Relaxed point defects in InBi3S6 (P21/m)

Each is one defect in a periodic cell, named by the atoms that it adds and removes. Nearby atoms may have rearranged, and its site needn't be the most stable one. Unless it was free, the lattice is the bulk crystal's, which may come from another functional.

One S vacancy (Bi18In6S35, charge +2), relaxed in r2SCAN+rVV10:
59
Lattice="0.2737 0 -10.3975 0 -11.7815 0 -12.0033 0 0.1718" pbc="T T T"
S -4.185 -4.854 -10.062
S -4.18 -1.03 -10.059
Bi -9.808 -8.824 -9.912
Bi -9.849 -4.862 -9.882
Bi -9.852 -0.99 -9.899
S -0.227 -8.822 -9
S -0.274 -4.92 -9.011
S -0.273 -0.945 -9.008
In -5.437 -2.939 -8.675
In -5.698 -10.98 -8.467
In -5.656 -6.667 -8.477
S -9.301 -2.932 -8.156
S -9.179 -10.769 -8.149
S -9.2 -6.895 -8.133
S -3.404 -10.74 -7.438
S -3.388 -6.92 -7.408
S -3.273 -2.947 -7.302
S -6.352 -8.827 -6.876
Bi -11.54 -10.804 -6.81
Bi -11.552 -6.848 -6.811
S -6.315 -4.821 -6.834
Bi -11.634 -2.928 -6.754
S -6.316 -1.054 -6.836
Bi -4.014 -8.829 -5.644
Bi -3.904 -4.9 -5.552
Bi -3.875 -0.953 -5.584
S -10.308 -4.837 -5.479
S -10.299 -0.983 -5.478
S -10.481 -8.797 -5.185
S -1.514 -10.957 -4.837
S -1.53 -6.786 -4.797
Bi -7.73 -10.828 -4.684
Bi -7.737 -6.888 -4.687
S -1.429 -2.97 -4.688
Bi -7.769 -2.965 -4.592
S -5.333 -10.89 -3.66
S -5.337 -6.807 -3.663
Bi -0.437 -8.835 -3.475
S -5.358 -2.967 -3.501
Bi -0.133 -4.915 -3.372
Bi -0.136 -0.979 -3.374
S -8.152 -8.848 -2.952
S -8.333 -4.957 -2.902
S -8.322 -0.957 -2.902
S -2.493 -4.904 -2.118
S -2.492 -0.977 -2.122
In -5.789 -8.843 -1.835
S -3.186 -8.834 -1.685
In -6.165 -4.898 -1.521
In -6.148 -1.009 -1.529
S -11.607 -6.979 -1.26
S -11.609 -10.714 -1.24
S -11.49 -2.951 -1.16
S -7.01 -10.594 -0.266
Bi -2.079 -2.943 -0.342
Bi -2.023 -10.911 -0.247
S -7.007 -7.102 -0.248
Bi -2.013 -6.756 -0.249
S -7.392 -2.956 -0.17

One S vacancy (Bi18In6S35, charge -2), loosely relaxed in r2SCAN+rVV10:
59
Lattice="0.2737 0 -10.3975 0 -11.7815 0 -12.0033 0 0.1718" pbc="T T T"
S -4.254 -5.152 -10.112
S -4.301 -0.624 -10.089
Bi -9.731 -8.839 -9.897
Bi -9.672 -4.944 -9.862
Bi -9.624 -0.891 -9.857
In -5.281 -10.017 -9.174
S -0.264 -8.831 -9.053
S -0.216 -4.897 -9.038
S -0.246 -0.988 -9.025
In -5.551 -6.997 -8.663
In -5.527 -2.852 -8.577
S -9.289 -6.907 -8.064
S -9.169 -2.948 -8.105
S -9.325 -10.757 -8.044
S -3.344 -2.953 -7.367
S -3.455 -10.744 -7.286
S -3.367 -7 -7.27
S -6.301 -4.96 -6.945
Bi -11.721 -10.787 -6.821
Bi -11.664 -6.879 -6.814
Bi -11.551 -2.934 -6.831
S -6.395 -1.151 -6.717
S -6.471 -8.798 -6.411
Bi -4.049 -4.928 -5.557
Bi -4.075 -0.991 -5.552
Bi -4.017 -8.89 -5.497
S -10.333 -4.909 -5.507
S -10.356 -0.913 -5.512
S -10.439 -8.819 -5.427
Bi -7.667 -2.967 -4.77
S -1.384 -2.991 -4.755
S -1.466 -10.863 -4.655
Bi -7.744 -10.764 -4.727
Bi -7.775 -6.919 -4.654
S -1.446 -6.901 -4.667
S -5.381 -11.012 -3.61
S -5.384 -6.699 -3.573
S -5.321 -3.027 -3.648
Bi -0.229 -8.858 -3.351
Bi -0.083 -4.917 -3.396
Bi -0.104 -1.019 -3.392
S -8.352 -1.087 -3.019
S -8.304 -8.858 -2.942
S -8.377 -4.866 -2.908
S -2.429 -4.889 -2.112
S -2.45 -1.03 -2.104
S -2.635 -8.844 -1.956
In -5.886 -8.83 -1.634
In -6.242 -5.03 -1.556
In -6.305 -0.827 -1.515
S -11.44 -10.833 -1.171
S -11.447 -6.872 -1.18
S -11.448 -2.967 -1.151
Bi -1.936 -10.912 -0.297
Bi -1.942 -6.811 -0.309
Bi -1.902 -2.962 -0.308
S -7.68 -10.873 -0.186
S -7.532 -6.864 -0.153
S -7.254 -2.942 -0.184

One S vacancy (Bi18In6S35, charge +1, atomic moments summing to 0.7 μB), relaxed in r2SCAN+rVV10:
59
Lattice="0.2737 0 -10.3975 0 -11.7815 0 -12.0033 0 0.1718" pbc="T T T"
S -4.207 -4.882 -10.076
S -4.217 -0.982 -10.069
Bi -9.754 -8.824 -9.896
Bi -9.804 -4.869 -9.88
Bi -9.796 -0.978 -9.884
S -0.207 -8.82 -9.019
S -0.251 -4.905 -9.035
S -0.248 -0.95 -9.036
In -5.404 -2.941 -8.69
In -5.729 -11.01 -8.47
In -5.693 -6.64 -8.477
S -9.203 -10.775 -8.12
S -9.203 -6.878 -8.127
S -9.269 -2.928 -8.134
S -3.447 -10.736 -7.41
S -3.44 -6.926 -7.382
S -3.27 -2.944 -7.304
Bi -11.565 -10.771 -6.798
S -6.387 -8.833 -6.838
Bi -11.562 -6.864 -6.802
S -6.325 -4.799 -6.826
Bi -11.623 -2.922 -6.79
S -6.326 -1.078 -6.825
Bi -4.064 -8.832 -5.575
Bi -3.902 -0.931 -5.573
Bi -3.927 -4.922 -5.541
S -10.308 -4.839 -5.496
S -10.31 -0.965 -5.487
S -10.445 -8.795 -5.292
S -1.516 -10.919 -4.804
S -1.517 -6.809 -4.792
Bi -7.751 -10.809 -4.703
Bi -7.76 -6.913 -4.696
S -1.411 -2.971 -4.701
Bi -7.759 -2.974 -4.588
S -5.34 -10.893 -3.706
S -5.346 -6.794 -3.707
S -5.376 -2.975 -3.458
Bi -0.456 -8.836 -3.387
Bi -0.119 -4.914 -3.398
Bi -0.133 -0.983 -3.391
S -8.201 -8.853 -2.952
S -8.354 -4.966 -2.907
S -8.34 -0.957 -2.917
S -2.464 -4.909 -2.115
S -2.48 -0.976 -2.117
S -2.891 -8.829 -1.894
In -5.827 -8.861 -1.74
In -6.2 -4.911 -1.515
In -6.21 -1.013 -1.502
S -11.536 -10.739 -1.23
S -11.529 -6.938 -1.236
S -11.466 -2.947 -1.185
Bi -1.951 -10.878 -0.288
Bi -1.94 -6.793 -0.286
Bi -2.011 -2.945 -0.343
S -7.2 -10.677 -0.194
S -7.156 -7.042 -0.191
S -7.404 -2.967 -0.159

One S vacancy (Bi18In6S35, charge -1, atomic moments summing to 0.7 μB), relaxed in r2SCAN+rVV10:
59
Lattice="0.2737 0 -10.3975 0 -11.7815 0 -12.0033 0 0.1718" pbc="T T T"
S -4.269 -4.918 -10.085
S -4.28 -0.908 -10.139
Bi -9.734 -8.829 -9.867
Bi -9.75 -4.884 -9.87
Bi -9.668 -0.916 -9.849
In -5.206 -10.292 -9.222
S -0.244 -8.82 -9.045
S -0.235 -4.894 -9.037
S -0.268 -0.968 -9.028
In -5.473 -2.788 -8.655
In -5.629 -6.631 -8.519
S -9.298 -10.76 -8.052
S -9.247 -6.874 -8.087
S -9.232 -2.94 -8.091
S -3.428 -6.982 -7.357
S -3.435 -10.822 -7.313
S -3.343 -2.968 -7.297
Bi -11.683 -10.781 -6.818
Bi -11.598 -6.864 -6.798
S -6.335 -4.867 -6.809
Bi -11.612 -2.924 -6.823
S -6.424 -8.769 -6.653
S -6.393 -1.157 -6.682
Bi -4.054 -8.902 -5.587
S -10.332 -4.869 -5.496
Bi -4.01 -4.908 -5.489
Bi -4.061 -1.002 -5.502
S -10.356 -0.931 -5.52
S -10.408 -8.81 -5.39
Bi -7.701 -10.771 -4.768
Bi -7.693 -2.966 -4.78
S -1.48 -10.867 -4.695
S -1.478 -6.866 -4.737
S -1.399 -2.99 -4.718
Bi -7.725 -6.929 -4.64
S -5.354 -10.96 -3.635
S -5.349 -3.042 -3.595
S -5.353 -6.762 -3.525
Bi -0.295 -8.838 -3.388
Bi -0.097 -4.915 -3.392
Bi -0.108 -1.005 -3.397
S -8.351 -1.042 -3.059
S -8.205 -8.883 -2.924
S -8.376 -4.928 -2.906
S -2.452 -4.899 -2.112
S -2.447 -0.992 -2.116
S -2.658 -8.822 -1.972
In -5.868 -8.91 -1.542
In -6.245 -5.015 -1.547
In -6.353 -0.968 -1.513
S -11.455 -10.789 -1.196
S -11.476 -6.89 -1.18
S -11.46 -2.957 -1.166
Bi -1.885 -10.86 -0.312
Bi -1.931 -6.806 -0.307
Bi -1.956 -2.936 -0.336
S -7.64 -10.963 -0.171
S -7.404 -2.992 -0.157
S -7.335 -6.997 -0.092

One Bi vacancy (Bi17In6S36, charge -3), loosely relaxed in r2SCAN+rVV10:
59
Lattice="0.2737 0 -10.3975 0 -11.7815 0 -12.0033 0 0.1718" pbc="T T T"
S -4.247 -8.833 -10.078
S -4.315 -4.906 -10.097
S -4.3 -0.976 -10.103
Bi -9.788 -4.89 -9.863
Bi -9.781 -0.961 -9.866
Bi -9.71 -8.814 -9.83
S -0.263 -8.818 -9.074
S -0.279 -4.898 -9.07
S -0.277 -0.959 -9.07
In -5.405 -2.932 -8.78
In -5.477 -10.683 -8.554
In -5.476 -7.007 -8.556
S -9.327 -10.804 -8.074
S -9.329 -6.839 -8.073
S -9.288 -2.932 -8.091
S -3.247 -10.858 -7.37
S -3.242 -6.799 -7.383
S -3.322 -2.946 -7.279
S -6.466 -8.822 -6.967
Bi -11.722 -10.768 -6.828
Bi -11.723 -6.859 -6.823
Bi -11.661 -2.919 -6.825
S -6.291 -0.965 -6.79
S -6.305 -4.946 -6.722
Bi -3.866 -5.057 -5.671
Bi -3.875 -0.827 -5.678
S -10.366 -4.861 -5.561
S -10.365 -0.928 -5.557
S -10.416 -8.787 -5.521
Bi -7.567 -6.943 -4.77
S -1.401 -10.897 -4.688
Bi -7.602 -10.816 -4.72
S -1.4 -6.839 -4.682
Bi -7.679 -2.989 -4.692
S -1.365 -2.977 -4.693
Bi -0.169 -8.847 -3.397
Bi -0.057 -4.931 -3.403
Bi -0.055 -0.983 -3.407
S -5.412 -10.85 -3.285
S -5.411 -6.871 -3.285
S -5.46 -2.964 -3.311
S -8.37 -8.863 -3.028
S -8.412 -4.954 -3.04
S -8.417 -0.977 -3.014
S -2.495 -8.836 -2.12
S -2.432 -4.905 -2.125
S -2.43 -0.988 -2.13
In -6.266 -4.949 -1.579
In -6.257 -0.972 -1.578
In -6.263 -8.844 -1.524
S -11.465 -10.778 -1.174
S -11.467 -6.9 -1.173
S -11.468 -2.944 -1.134
Bi -1.997 -2.953 -0.359
Bi -1.981 -10.807 -0.335
Bi -1.984 -6.883 -0.329
S -7.496 -2.957 -0.158
S -7.448 -10.802 -0.103
S -7.452 -6.902 -0.106

One Bi vacancy (Bi17In6S36, charge -2, atomic moments summing to 0.7 μB), relaxed in r2SCAN+rVV10:
59
Lattice="0.2737 0 -10.3975 0 -11.7815 0 -12.0033 0 0.1718" pbc="T T T"
S -4.242 -8.848 -10.11
S -4.299 -4.906 -10.087
S -4.27 -1.019 -10.123
Bi -9.76 -4.883 -9.874
Bi -9.771 -0.954 -9.855
Bi -9.716 -8.81 -9.841
S -0.257 -8.817 -9.065
S -0.265 -4.902 -9.077
S -0.286 -0.931 -9.055
In -5.411 -2.934 -8.759
In -5.483 -10.706 -8.581
In -5.461 -6.985 -8.603
S -9.305 -10.781 -8.054
S -9.305 -6.845 -8.074
S -9.296 -2.932 -8.092
S -3.292 -10.857 -7.352
S -3.275 -6.845 -7.345
S -3.32 -2.968 -7.264
S -6.508 -8.819 -7.074
Bi -11.705 -10.759 -6.815
Bi -11.689 -6.852 -6.821
Bi -11.681 -2.922 -6.833
S -6.305 -0.994 -6.801
S -6.321 -4.948 -6.709
Bi -3.89 -5.072 -5.652
Bi -3.906 -0.86 -5.673
S -10.366 -4.854 -5.557
S -10.357 -0.943 -5.568
S -10.385 -8.778 -5.516
S -1.405 -10.875 -4.703
Bi -7.635 -10.845 -4.652
Bi -7.6 -6.913 -4.706
S -1.389 -6.8 -4.699
Bi -7.667 -3.001 -4.705
S -1.356 -2.959 -4.692
Bi -0.159 -8.834 -3.399
Bi -0.045 -4.903 -3.402
Bi -0.058 -0.972 -3.412
S -5.419 -10.863 -3.269
S -5.414 -6.88 -3.276
S -5.449 -2.97 -3.316
S -8.388 -8.871 -2.991
S -8.425 -4.954 -3.025
S -8.43 -0.997 -2.996
S -2.494 -8.816 -2.139
S -2.429 -4.891 -2.132
S -2.425 -0.971 -2.146
In -6.251 -4.952 -1.576
In -6.25 -1 -1.576
In -6.26 -8.857 -1.534
S -11.463 -10.762 -1.186
S -11.46 -6.901 -1.185
S -11.462 -2.913 -1.127
Bi -1.983 -10.792 -0.351
Bi -2.009 -2.934 -0.359
Bi -1.973 -6.856 -0.34
S -7.489 -2.974 -0.156
S -7.442 -10.839 -0.097
S -7.451 -6.895 -0.121

One In vacancy (Bi18In5S36, charge -3), loosely relaxed in r2SCAN+rVV10:
59
Lattice="0.2737 0 -10.3975 0 -11.7815 0 -12.0033 0 0.1718" pbc="T T T"
S -4.163 -8.656 -10.178
S -4.16 -1.151 -10.187
S -4.351 -4.908 -10.024
Bi -9.734 -8.823 -9.899
Bi -9.816 -4.888 -9.905
Bi -9.722 -0.939 -9.894
S -0.284 -8.813 -9.084
S -0.295 -4.89 -9.054
S -0.276 -0.974 -9.082
In -5.44 -6.962 -8.678
In -5.434 -2.842 -8.689
S -9.274 -10.782 -8.114
S -9.296 -6.856 -8.103
S -9.286 -2.936 -8.103
S -3.481 -10.798 -7.289
S -3.337 -6.877 -7.214
S -3.337 -2.941 -7.22
Bi -11.665 -10.776 -6.857
Bi -11.651 -6.842 -6.853
Bi -11.641 -2.931 -6.858
S -6.313 -4.912 -6.785
S -6.377 -1.172 -6.551
S -6.374 -8.659 -6.544
S -10.333 -8.802 -5.563
S -10.331 -0.916 -5.563
Bi -3.976 -0.893 -5.551
Bi -3.975 -8.911 -5.547
S -10.367 -4.866 -5.514
Bi -4.061 -4.896 -5.453
Bi -7.621 -10.818 -4.829
S -1.318 -10.835 -4.687
Bi -7.692 -6.876 -4.737
S -1.359 -6.928 -4.688
Bi -7.692 -2.972 -4.744
S -1.356 -2.957 -4.694
S -5.356 -10.814 -3.493
Bi -0.014 -8.835 -3.395
S -5.427 -6.78 -3.396
Bi -0.091 -4.919 -3.363
S -5.427 -3.052 -3.401
Bi -0.012 -1.008 -3.398
S -8.323 -0.993 -3.056
S -8.319 -8.847 -3.048
S -8.446 -4.916 -2.902
S -2.4 -8.868 -2.17
S -2.513 -4.911 -2.151
S -2.394 -0.957 -2.172
In -6.288 -4.92 -1.567
In -6.325 -8.911 -1.427
In -6.321 -0.933 -1.443
S -11.469 -6.87 -1.166
S -11.47 -2.955 -1.169
S -11.457 -10.803 -1.142
Bi -2.115 -6.936 -0.372
Bi -2.103 -2.905 -0.376
Bi -1.991 -10.811 -0.335
S -7.446 -10.821 -0.209
S -7.485 -6.92 -0.104
S -7.481 -2.933 -0.115

One interstitial S atom (Bi18In6S37, charge -2), loosely relaxed in r2SCAN+rVV10:
61
Lattice="0.2737 0 -10.3975 0 -11.7815 0 -12.0033 0 0.1718" pbc="T T T"
S -4.143 -8.79 -10.163
S -4.258 -4.853 -10.087
S -4.262 -0.945 -10.082
Bi -9.375 -8.827 -9.904
Bi -9.733 -4.938 -9.837
Bi -9.725 -0.962 -9.834
S 0.151 -8.88 -9.405
S -0.242 -4.914 -9.072
S -0.239 -0.985 -9.074
In -5.354 -2.899 -8.839
In -5.345 -10.614 -8.744
In -5.317 -6.954 -8.728
S -9.179 -10.803 -8.094
S -9.22 -6.885 -8.093
S -9.263 -2.951 -8.065
S -1.82 -8.847 -7.558
S -3.582 -11.227 -7.074
S -3.49 -6.366 -7.094
S -6.133 -8.773 -7.024
S -3.649 -2.908 -7.029
Bi -11.724 -10.684 -6.923
Bi -11.771 -6.983 -6.887
Bi -11.629 -2.943 -6.836
S -6.602 -4.837 -6.324
S -6.629 -1.056 -6.312
Bi -3.631 -8.807 -5.747
S -10.303 -8.804 -5.596
S -10.332 -4.901 -5.559
S -10.346 -0.947 -5.548
Bi -4.24 -4.798 -5.236
Bi -4.299 -1.033 -5.209
S -1.325 -10.845 -4.759
S -1.438 -3.036 -4.782
S -1.312 -6.921 -4.717
Bi -7.968 -2.952 -4.742
Bi -7.886 -10.871 -4.551
Bi -7.844 -6.803 -4.575
Bi 0.038 -8.88 -3.467
Bi -0.092 -1.044 -3.461
Bi -0.041 -4.904 -3.446
S -5.495 -10.792 -3.309
S -5.479 -6.866 -3.293
S -5.629 -2.94 -3.221
S -8.507 -8.823 -2.828
S -8.547 -4.971 -2.845
S -8.552 -0.926 -2.834
S -2.346 -8.861 -2.214
S -2.457 -0.993 -2.151
S -2.419 -4.97 -2.142
In -6.247 -8.806 -1.584
In -6.288 -0.951 -1.553
In -6.299 -4.916 -1.545
S -11.341 -10.91 -1.307
S -11.313 -6.846 -1.285
S -11.431 -2.964 -1.197
Bi -1.763 -10.796 -0.44
Bi -1.738 -6.958 -0.432
Bi -1.911 -2.987 -0.418
S -7.352 -10.78 -0.137
S -7.355 -6.841 -0.111
S -7.483 -2.924 -0.1

One interstitial S atom (Bi18In6S37, charge -1, atomic moments summing to 0.7 μB), loosely relaxed in r2SCAN+rVV10:
61
Lattice="0.2737 0 -10.3975 0 -11.7815 0 -12.0033 0 0.1718" pbc="T T T"
S -4.202 -8.745 -10.169
S -4.273 -4.843 -10.086
S -4.264 -0.905 -10.077
Bi -9.484 -8.841 -9.932
Bi -9.735 -4.936 -9.866
Bi -9.721 -0.978 -9.838
S 0.056 -8.864 -9.293
S -0.232 -4.939 -9.067
S -0.23 -1.013 -9.054
In -5.337 -2.875 -8.826
In -5.369 -10.587 -8.748
In -5.37 -6.901 -8.722
S -9.187 -10.808 -8.103
S -9.24 -6.899 -8.099
S -9.246 -2.977 -8.071
S -2.067 -9.185 -7.601
S -3.43 -6.403 -7.153
S -3.561 -11.19 -7.087
S -6.156 -8.739 -7.001
S -3.594 -2.878 -7.036
Bi -11.64 -10.755 -6.883
Bi -11.658 -6.953 -6.897
Bi -11.617 -2.967 -6.854
S -6.531 -4.84 -6.399
S -6.527 -0.996 -6.337
Bi -3.72 -8.68 -5.701
S -10.303 -8.827 -5.563
S -10.356 -4.978 -5.562
S -10.319 -0.98 -5.548
Bi -4.183 -4.788 -5.285
Bi -4.215 -1.021 -5.147
S -1.405 -3.024 -4.759
Bi -7.867 -2.895 -4.774
S -1.32 -10.903 -4.739
S -1.349 -6.973 -4.727
Bi -7.822 -10.831 -4.574
Bi -7.825 -6.769 -4.588
Bi -0.008 -8.9 -3.458
Bi -0.079 -4.938 -3.432
Bi -0.059 -1.051 -3.447
S -5.464 -10.77 -3.309
S -5.473 -6.835 -3.298
S -5.575 -2.914 -3.276
S -8.486 -8.795 -2.854
S -8.524 -4.901 -2.889
S -8.505 -0.916 -2.88
S -2.38 -8.892 -2.191
S -2.444 -4.969 -2.142
S -2.426 -1.013 -2.133
In -6.279 -8.773 -1.576
In -6.315 -4.898 -1.542
In -6.287 -0.916 -1.544
S -11.347 -6.882 -1.261
S -11.36 -10.892 -1.241
S -11.43 -3.004 -1.192
Bi -1.807 -10.821 -0.414
Bi -1.795 -6.959 -0.434
Bi -1.9 -3.003 -0.399
S -7.39 -10.761 -0.135
S -7.419 -6.805 -0.103
S -7.458 -2.892 -0.115

One interstitial Bi atom (Bi19In6S36, charge +5), relaxed in r2SCAN+rVV10:
61
Lattice="0.2737 0 -10.3975 0 -11.7815 0 -12.0033 0 0.1718" pbc="T T T"
S -7.456 -10.909 -10.165
S -4.34 -8.789 -10.15
S -4.32 -0.809 -10.083
Bi -9.74 -5.017 -10.008
S -4.393 -4.866 -10.044
Bi -9.793 -1.224 -9.859
S -0.28 -4.986 -9.125
S -0.343 -1.091 -9.075
S -0.056 -8.885 -9.046
In -5.403 -2.82 -8.836
In -5.502 -6.915 -8.739
In -5.419 -10.683 -8.636
S -9.313 -3.181 -8.15
Bi -8.887 -9.039 -7.853
S -9.178 -6.469 -7.855
S -9.242 -0.028 -7.487
S -3.307 -10.651 -7.195
S -3.491 -6.693 -7.216
S -3.52 -2.842 -7.174
Bi -0.085 -10.828 -7.084
S -6.41 -8.758 -6.949
Bi -11.675 -6.856 -6.92
Bi -11.676 -3.096 -6.943
S -6.45 -4.829 -6.458
S -6.313 -0.787 -6.492
S -10.221 -0.848 -5.847
S -10.308 -8.955 -5.691
Bi -3.736 -8.552 -5.392
S -10.447 -4.892 -5.373
Bi -3.947 -0.838 -5.426
Bi -4.072 -4.708 -5.347
S -1.484 -7.148 -4.845
Bi -7.783 -6.533 -4.808
S -1.444 -2.985 -4.756
S -1.427 -10.903 -4.709
Bi -7.675 -2.842 -4.727
Bi -7.638 -10.86 -4.552
S -5.435 -6.788 -3.464
Bi -0.195 -8.941 -3.403
Bi -0.235 -4.92 -3.416
S -5.395 -2.844 -3.393
Bi -0.124 -1.088 -3.357
S -5.429 -10.753 -3.143
S -8.394 -4.78 -2.955
S -8.459 -8.766 -2.901
S -8.511 -0.917 -2.934
S -2.454 -8.95 -2.137
S -2.588 -5.081 -2.092
S -2.388 -1.015 -2.113
In -6.114 -8.593 -1.751
In -6.234 -4.738 -1.625
In -6.428 -0.801 -1.437
S -11.482 -6.964 -1.268
S -11.54 -3.074 -1.253
S -11.431 -10.91 -1.211
Bi -9.661 -8.904 -0.602
Bi -2.051 -3.112 -0.382
Bi -1.921 -10.891 -0.286
Bi -1.967 -7.046 -0.316
S -7.526 -6.86 -0.175
S -7.503 -2.85 -0.151

One interstitial Bi atom (Bi19In6S36, charge +3), relaxed in r2SCAN+rVV10:
61
Lattice="0.2737 0 -10.3975 0 -11.7815 0 -12.0033 0 0.1718" pbc="T T T"
S -4.118 -4.728 -10.187
S -4.113 -1.137 -10.188
Bi -10.366 -8.834 -10.07
S -4.294 -8.832 -9.991
Bi -9.684 -4.859 -9.955
Bi -9.69 -1.007 -9.957
S -0.192 -4.942 -9.109
S -0.201 -0.934 -9.109
S -0.577 -8.816 -9.002
In -5.155 -6.532 -8.857
In -5.145 -11.12 -8.85
In -5.554 -2.931 -8.603
Bi -7.529 -8.844 -8.459
S -9.203 -2.941 -8.165
S -9.333 -10.764 -8.127
S -9.309 -6.902 -8.117
S -3.349 -2.917 -7.269
S -3.315 -10.73 -7.168
S -3.332 -6.896 -7.178
S -6.287 -4.934 -6.929
Bi -11.582 -2.935 -6.95
S -6.292 -0.909 -6.927
Bi -11.727 -10.791 -6.784
Bi -11.69 -6.857 -6.79
S -6.384 -8.853 -6.068
S -10.304 -4.884 -5.574
Bi -4.024 -4.853 -5.562
Bi -4.026 -0.956 -5.553
S -10.313 -0.914 -5.591
S -10.345 -8.802 -5.506
Bi -3.781 -8.782 -5.279
S -1.33 -2.982 -4.811
S -1.395 -10.841 -4.724
S -1.41 -6.937 -4.737
Bi -7.852 -10.814 -4.561
Bi -7.898 -2.981 -4.573
Bi -7.845 -6.917 -4.549
Bi -0.062 -4.875 -3.48
S -5.462 -2.955 -3.464
Bi -0.049 -1.047 -3.489
Bi -0.107 -8.855 -3.42
S -5.464 -10.85 -3.325
S -5.451 -6.865 -3.332
S -8.475 -1.05 -2.856
S -8.44 -8.852 -2.811
S -8.458 -4.88 -2.837
S -2.53 -8.849 -2.177
S -2.429 -4.853 -2.246
S -2.418 -1.061 -2.238
In -6.164 -8.848 -1.564
In -6.166 -4.836 -1.628
In -6.178 -1.056 -1.625
S -11.511 -10.85 -1.232
S -11.531 -6.845 -1.238
S -11.341 -2.965 -1.238
Bi -2.048 -10.914 -0.468
Bi -2.056 -6.804 -0.475
Bi -1.842 -2.966 -0.407
S -7.392 -2.954 -0.162
S -7.34 -10.901 -0.131
S -7.33 -6.795 -0.135

One interstitial Bi atom (Bi19In6S36, charge +6, atomic moments summing to 0.7 μB), loosely relaxed in r2SCAN+rVV10:
61
Lattice="0.2737 0 -10.3975 0 -11.7815 0 -12.0033 0 0.1718" pbc="T T T"
S -7.452 -10.883 -10.175
S -4.361 -8.796 -10.118
S -4.353 -4.906 -10.111
S -4.301 -0.787 -10.096
Bi -9.768 -4.992 -9.957
Bi -9.748 -1.176 -9.905
S -0.126 -8.887 -9.089
S -0.311 -4.953 -9.113
S -0.304 -1.107 -9.1
In -5.322 -2.843 -8.885
In -5.499 -6.903 -8.723
In -5.438 -10.701 -8.61
S -9.262 -3.12 -8.169
Bi -8.909 -8.979 -7.807
S -9.301 -6.357 -7.7
S -9.148 -11.745 -7.558
S -3.323 -10.651 -7.164
S -3.479 -6.72 -7.207
S -3.499 -2.849 -7.172
Bi -0.167 -10.836 -7.074
Bi 0.107 -6.944 -7.124
Bi -11.638 -3.07 -7.006
S -6.437 -8.754 -6.916
S -6.298 -0.772 -6.468
S -6.431 -4.873 -6.445
S -10.191 -0.728 -5.934
S -10.412 -8.952 -5.715
S -10.405 -5.059 -5.522
Bi -3.756 -8.578 -5.372
Bi -4.051 -4.722 -5.359
Bi -3.942 -0.858 -5.398
S -1.516 -7.162 -4.8
S -1.354 -2.989 -4.8
S -1.417 -10.91 -4.692
Bi -7.711 -6.581 -4.73
Bi -7.652 -2.855 -4.746
Bi -7.639 -10.869 -4.546
Bi -0.187 -8.943 -3.375
S -5.42 -6.782 -3.363
Bi -0.189 -4.917 -3.42
S -5.394 -2.854 -3.403
Bi -0.079 -1.082 -3.363
S -5.432 -10.744 -3.141
S -8.432 -4.779 -2.971
S -8.484 -8.775 -2.873
S -8.506 -0.938 -2.947
S -2.489 -5.054 -2.152
S -2.469 -8.961 -2.136
S -2.363 -1.026 -2.15
In -6.16 -8.623 -1.695
In -6.275 -4.745 -1.623
In -6.4 -0.816 -1.471
S -11.495 -6.944 -1.261
S -11.513 -3.086 -1.27
S -11.444 -10.905 -1.199
Bi -9.686 -8.901 -0.564
Bi -2.019 -3.087 -0.397
Bi -1.965 -10.908 -0.305
Bi -1.979 -7.057 -0.332
S -7.457 -2.842 -0.154
S -7.585 -6.849 -0.086

One interstitial Bi atom (Bi19In6S36, charge +4, atomic moments summing to 0.7 μB), loosely relaxed in r2SCAN+rVV10:
61
Lattice="0.2737 0 -10.3975 0 -11.7815 0 -12.0033 0 0.1718" pbc="T T T"
S -7.422 -10.879 -10.243
S -4.329 -8.802 -10.111
S -4.314 -0.872 -10.097
Bi -9.778 -5.013 -9.972
S -4.406 -4.845 -10.016
Bi -9.831 -1.22 -9.858
S -0.297 -4.957 -9.108
S -0.366 -1.06 -9.068
S -0.316 -8.856 -8.977
In -5.43 -10.749 -8.652
In -5.475 -6.877 -8.713
In -5.494 -2.792 -8.714
S -9.328 -3.156 -8.143
Bi -8.836 -9.004 -7.842
S -9.17 -6.455 -7.83
S -9.32 -11.762 -7.476
S -3.274 -10.723 -7.261
S -3.373 -6.738 -7.263
S -3.39 -2.906 -7.247
Bi -0.093 -10.786 -7.09
S -6.245 -8.767 -6.871
Bi -11.692 -6.814 -6.854
Bi -11.697 -3.059 -6.921
S -6.257 -0.92 -6.764
S -6.373 -4.868 -6.544
S -10.214 -0.862 -5.821
S -10.383 -8.926 -5.696
Bi -3.748 -8.66 -5.514
Bi -3.932 -0.935 -5.533
S -10.451 -4.853 -5.369
Bi -3.999 -4.771 -5.427
S -1.444 -7.034 -4.788
Bi -7.694 -6.62 -4.794
S -1.462 -10.855 -4.701
S -1.429 -2.986 -4.731
Bi -7.691 -2.895 -4.744
Bi -7.661 -10.813 -4.569
Bi -0.214 -8.896 -3.378
S -5.401 -6.789 -3.44
Bi -0.218 -4.94 -3.383
S -5.402 -2.866 -3.441
Bi -0.158 -1.056 -3.338
S -5.451 -10.775 -3.184
S -8.379 -8.784 -2.993
S -8.362 -4.822 -2.976
S -8.475 -0.927 -2.96
S -2.472 -8.894 -2.107
S -2.59 -5.011 -2.091
S -2.412 -0.993 -2.111
In -6.106 -8.627 -1.72
In -6.222 -4.759 -1.601
In -6.4 -0.859 -1.456
S -11.486 -10.874 -1.17
S -11.531 -6.966 -1.176
S -11.533 -3.012 -1.215
Bi -9.692 -8.912 -0.507
Bi -2.062 -3.05 -0.37
Bi -1.977 -10.823 -0.253
Bi -2.047 -6.975 -0.269
S -7.522 -6.907 -0.167
S -7.514 -2.875 -0.157
